Relaxed structures from a DFT study of the reaction H(g) + F* → HF(g) (abstraction by a radical) at a surface Si atom on F-covered Si(001)-2×1

They can include metastable forms and reference structures, such as a clean host or a free molecule. Learned potentials proposed many of the starting structures, and made any amorphous part.

A slab (F16H32Si112), relaxed in r2SCAN+rVV10 with the first 64 atoms held:
160
Lattice="15.3748 0 0 0 15.3748 0 0 0 22.5" pbc="T T F"
H 1.922 0.789 6
H 5.766 0.789 6
H 9.609 0.789 6
H 13.453 0.789 6
H 1.922 3.055 6
H 5.766 3.055 6
H 9.609 3.055 6
H 13.453 3.055 6
H 1.922 4.633 6
H 5.766 4.633 6
H 9.609 4.633 6
H 13.453 4.633 6
H 1.922 6.899 6
H 5.766 6.899 6
H 9.609 6.899 6
H 13.453 6.899 6
H 1.922 8.476 6
H 5.766 8.476 6
H 9.609 8.476 6
H 13.453 8.476 6
H 1.922 10.742 6
H 5.766 10.742 6
H 9.609 10.742 6
H 13.453 10.742 6
H 1.922 12.32 6
H 5.766 12.32 6
H 9.609 12.32 6
H 13.453 12.32 6
H 1.922 14.586 6
H 5.766 14.586 6
H 9.609 14.586 6
H 13.453 14.586 6
Si 1.922 1.922 6.968
Si 5.766 1.922 6.968
Si 9.609 1.922 6.968
Si 13.453 1.922 6.968
Si 1.922 5.766 6.968
Si 5.766 5.766 6.968
Si 9.609 5.766 6.968
Si 13.453 5.766 6.968
Si 1.922 9.609 6.968
Si 5.766 9.609 6.968
Si 9.609 9.609 6.968
Si 13.453 9.609 6.968
Si 1.922 13.453 6.968
Si 5.766 13.453 6.968
Si 9.609 13.453 6.968
Si 13.453 13.453 6.968
Si 0 1.922 8.327
Si 3.844 1.922 8.327
Si 7.687 1.922 8.327
Si 11.531 1.922 8.327
Si 0 5.766 8.327
Si 3.844 5.766 8.327
Si 7.687 5.766 8.327
Si 11.531 5.766 8.327
Si 0 9.609 8.327
Si 3.844 9.609 8.327
Si 7.687 9.609 8.327
Si 11.531 9.609 8.327
Si 0 13.453 8.327
Si 3.844 13.453 8.327
Si 7.687 13.453 8.327
Si 11.531 13.453 8.327
Si 3.871 0 9.684
Si 7.66 0 9.684
Si 11.559 0 9.684
Si 15.347 0 9.684
Si 3.871 3.844 9.684
Si 7.66 3.844 9.684
Si 11.559 3.844 9.684
Si 15.347 3.844 9.684
Si 3.871 7.687 9.684
Si 7.66 7.687 9.684
Si 11.559 7.687 9.684
Si 15.347 7.687 9.684
Si 3.871 11.531 9.684
Si 7.66 11.531 9.684
Si 11.559 11.531 9.684
Si 15.347 11.531 9.684
Si 1.922 0 10.972
Si 9.609 0 10.972
Si 1.922 3.844 10.973
Si 9.609 3.844 10.972
Si 1.922 7.687 10.972
Si 9.609 7.687 10.972
Si 1.922 11.531 10.973
Si 9.609 11.531 10.972
Si 5.766 0 11.111
Si 13.453 0 11.11
Si 5.766 3.844 11.11
Si 13.453 3.844 11.111
Si 5.766 7.687 11.111
Si 13.453 7.687 11.111
Si 5.766 11.531 11.111
Si 13.453 11.531 11.11
Si 1.922 1.922 12.3
Si 9.609 1.922 12.3
Si 1.921 5.766 12.3
Si 9.609 5.766 12.299
Si 1.921 9.609 12.3
Si 9.609 9.609 12.3
Si 1.922 13.453 12.3
Si 9.61 13.453 12.3
Si 5.765 1.922 12.502
Si 13.453 1.922 12.502
Si 5.766 5.765 12.503
Si 13.452 5.766 12.503
Si 5.765 9.609 12.503
Si 13.453 9.609 12.502
Si 5.765 13.453 12.502
Si 13.453 13.453 12.502
Si 0.079 1.922 13.77
Si 3.765 1.922 13.77
Si 7.766 1.922 13.77
Si 11.453 1.922 13.77
Si 0.078 5.765 13.771
Si 3.765 5.765 13.77
Si 7.766 5.765 13.77
Si 11.452 5.765 13.77
Si 0.078 9.609 13.77
Si 3.765 9.61 13.77
Si 7.766 9.609 13.77
Si 11.452 9.609 13.77
Si 0.079 13.453 13.77
Si 3.765 13.453 13.77
Si 7.766 13.453 13.77
Si 11.453 13.453 13.77
Si 0.711 0 14.974
Si 3.132 0 14.974
Si 8.399 0 14.973
Si 10.82 0 14.974
Si 0.711 3.843 14.975
Si 3.132 3.844 14.975
Si 8.398 3.843 14.974
Si 10.82 3.843 14.974
Si 0.71 7.687 14.974
Si 3.132 7.687 14.973
Si 8.398 7.687 14.974
Si 10.82 7.687 14.974
Si 0.71 11.531 14.974
Si 3.132 11.531 14.974
Si 8.399 11.531 14.974
Si 10.82 11.531 14.974
F 0.159 0 16.477
F 3.686 0.001 16.477
F 7.845 -0.001 16.476
F 11.374 0.001 16.476
F 0.159 3.843 16.478
F 3.685 3.844 16.478
F 7.847 3.843 16.478
F 11.372 3.844 16.477
F 0.157 7.687 16.476
F 3.685 7.687 16.476
F 7.847 7.687 16.477
F 11.372 7.687 16.478
F 0.159 11.53 16.478
F 3.684 11.532 16.478
F 7.846 11.532 16.476
F 11.374 11.53 16.477

A slab (F15H32Si112, net moment 1 μB), relaxed in r2SCAN+rVV10 with the first 64 atoms held:
159
Lattice="15.3748 0 0 0 15.3748 0 0 0 22.5" pbc="T T F"
H 1.922 0.789 6
H 5.766 0.789 6
H 9.609 0.789 6
H 13.453 0.789 6
H 1.922 3.055 6
H 5.766 3.055 6
H 9.609 3.055 6
H 13.453 3.055 6
H 1.922 4.633 6
H 5.766 4.633 6
H 9.609 4.633 6
H 13.453 4.633 6
H 1.922 6.899 6
H 5.766 6.899 6
H 9.609 6.899 6
H 13.453 6.899 6
H 1.922 8.476 6
H 5.766 8.476 6
H 9.609 8.476 6
H 13.453 8.476 6
H 1.922 10.742 6
H 5.766 10.742 6
H 9.609 10.742 6
H 13.453 10.742 6
H 1.922 12.32 6
H 5.766 12.32 6
H 9.609 12.32 6
H 13.453 12.32 6
H 1.922 14.586 6
H 5.766 14.586 6
H 9.609 14.586 6
H 13.453 14.586 6
Si 1.922 1.922 6.968
Si 5.766 1.922 6.968
Si 9.609 1.922 6.968
Si 13.453 1.922 6.968
Si 1.922 5.766 6.968
Si 5.766 5.766 6.968
Si 9.609 5.766 6.968
Si 13.453 5.766 6.968
Si 1.922 9.609 6.968
Si 5.766 9.609 6.968
Si 9.609 9.609 6.968
Si 13.453 9.609 6.968
Si 1.922 13.453 6.968
Si 5.766 13.453 6.968
Si 9.609 13.453 6.968
Si 13.453 13.453 6.968
Si 0 1.922 8.327
Si 3.844 1.922 8.327
Si 7.687 1.922 8.327
Si 11.531 1.922 8.327
Si 0 5.766 8.327
Si 3.844 5.766 8.327
Si 7.687 5.766 8.327
Si 11.531 5.766 8.327
Si 0 9.609 8.327
Si 3.844 9.609 8.327
Si 7.687 9.609 8.327
Si 11.531 9.609 8.327
Si 0 13.453 8.327
Si 3.844 13.453 8.327
Si 7.687 13.453 8.327
Si 11.531 13.453 8.327
Si 3.871 0 9.684
Si 7.66 0 9.684
Si 11.559 0 9.684
Si 15.347 0 9.684
Si 3.872 3.844 9.685
Si 7.66 3.843 9.683
Si 11.562 3.843 9.682
Si 15.347 3.844 9.684
Si 3.87 7.687 9.684
Si 7.66 7.687 9.685
Si 11.555 7.687 9.687
Si 15.345 7.687 9.685
Si 3.872 11.53 9.685
Si 7.66 11.532 9.683
Si 11.561 11.532 9.682
Si 15.347 11.531 9.684
Si 1.922 0 10.972
Si 9.609 0 10.972
Si 1.922 3.844 10.972
Si 9.612 3.838 10.967
Si 1.92 7.687 10.972
Si 9.606 7.687 10.979
Si 1.922 11.531 10.972
Si 9.612 11.536 10.967
Si 5.765 0 11.11
Si 13.452 0 11.111
Si 5.768 3.844 11.112
Si 13.453 3.844 11.111
Si 5.766 7.687 11.11
Si 13.45 7.687 11.112
Si 5.768 11.531 11.112
Si 13.453 11.531 11.111
Si 1.921 1.922 12.3
Si 9.609 1.921 12.298
Si 1.919 5.766 12.3
Si 9.607 5.758 12.298
Si 1.919 9.609 12.3
Si 9.607 9.617 12.298
Si 1.921 13.453 12.3
Si 9.609 13.454 12.298
Si 5.765 1.921 12.502
Si 13.452 1.922 12.503
Si 5.765 5.768 12.504
Si 13.449 5.765 12.505
Si 5.765 9.607 12.504
Si 13.449 9.609 12.504
Si 5.765 13.454 12.502
Si 13.452 13.453 12.503
Si 0.078 1.922 13.77
Si 3.765 1.922 13.77
Si 7.766 1.92 13.768
Si 11.451 1.922 13.77
Si 0.076 5.765 13.771
Si 3.763 5.766 13.769
Si 7.766 5.763 13.771
Si 11.446 5.76 13.77
Si 0.076 9.609 13.771
Si 3.763 9.609 13.769
Si 7.766 9.612 13.771
Si 11.446 9.615 13.77
Si 0.078 13.453 13.77
Si 3.765 13.453 13.77
Si 7.766 13.454 13.768
Si 11.451 13.453 13.77
Si 8.42 7.687 14.929
Si 0.71 0 14.974
Si 3.132 0 14.974
Si 8.399 0 14.972
Si 10.819 0 14.973
Si 0.71 3.843 14.974
Si 3.132 3.844 14.973
Si 8.394 3.84 14.976
Si 10.816 3.84 14.976
Si 0.709 7.687 14.975
Si 3.131 7.687 14.972
Si 10.816 7.688 14.968
Si 0.71 11.531 14.974
Si 3.132 11.531 14.973
Si 8.394 11.534 14.976
Si 10.816 11.535 14.976
F 0.159 0 16.478
F 3.683 0 16.478
F 7.846 0 16.476
F 11.37 0 16.477
F 0.16 3.843 16.478
F 3.685 3.847 16.477
F 7.843 3.841 16.48
F 11.366 3.841 16.48
F 0.16 7.687 16.48
F 3.689 7.688 16.475
F 11.39 7.688 16.463
F 0.16 11.531 16.478
F 3.685 11.529 16.477
F 7.843 11.533 16.48
F 11.366 11.534 16.48
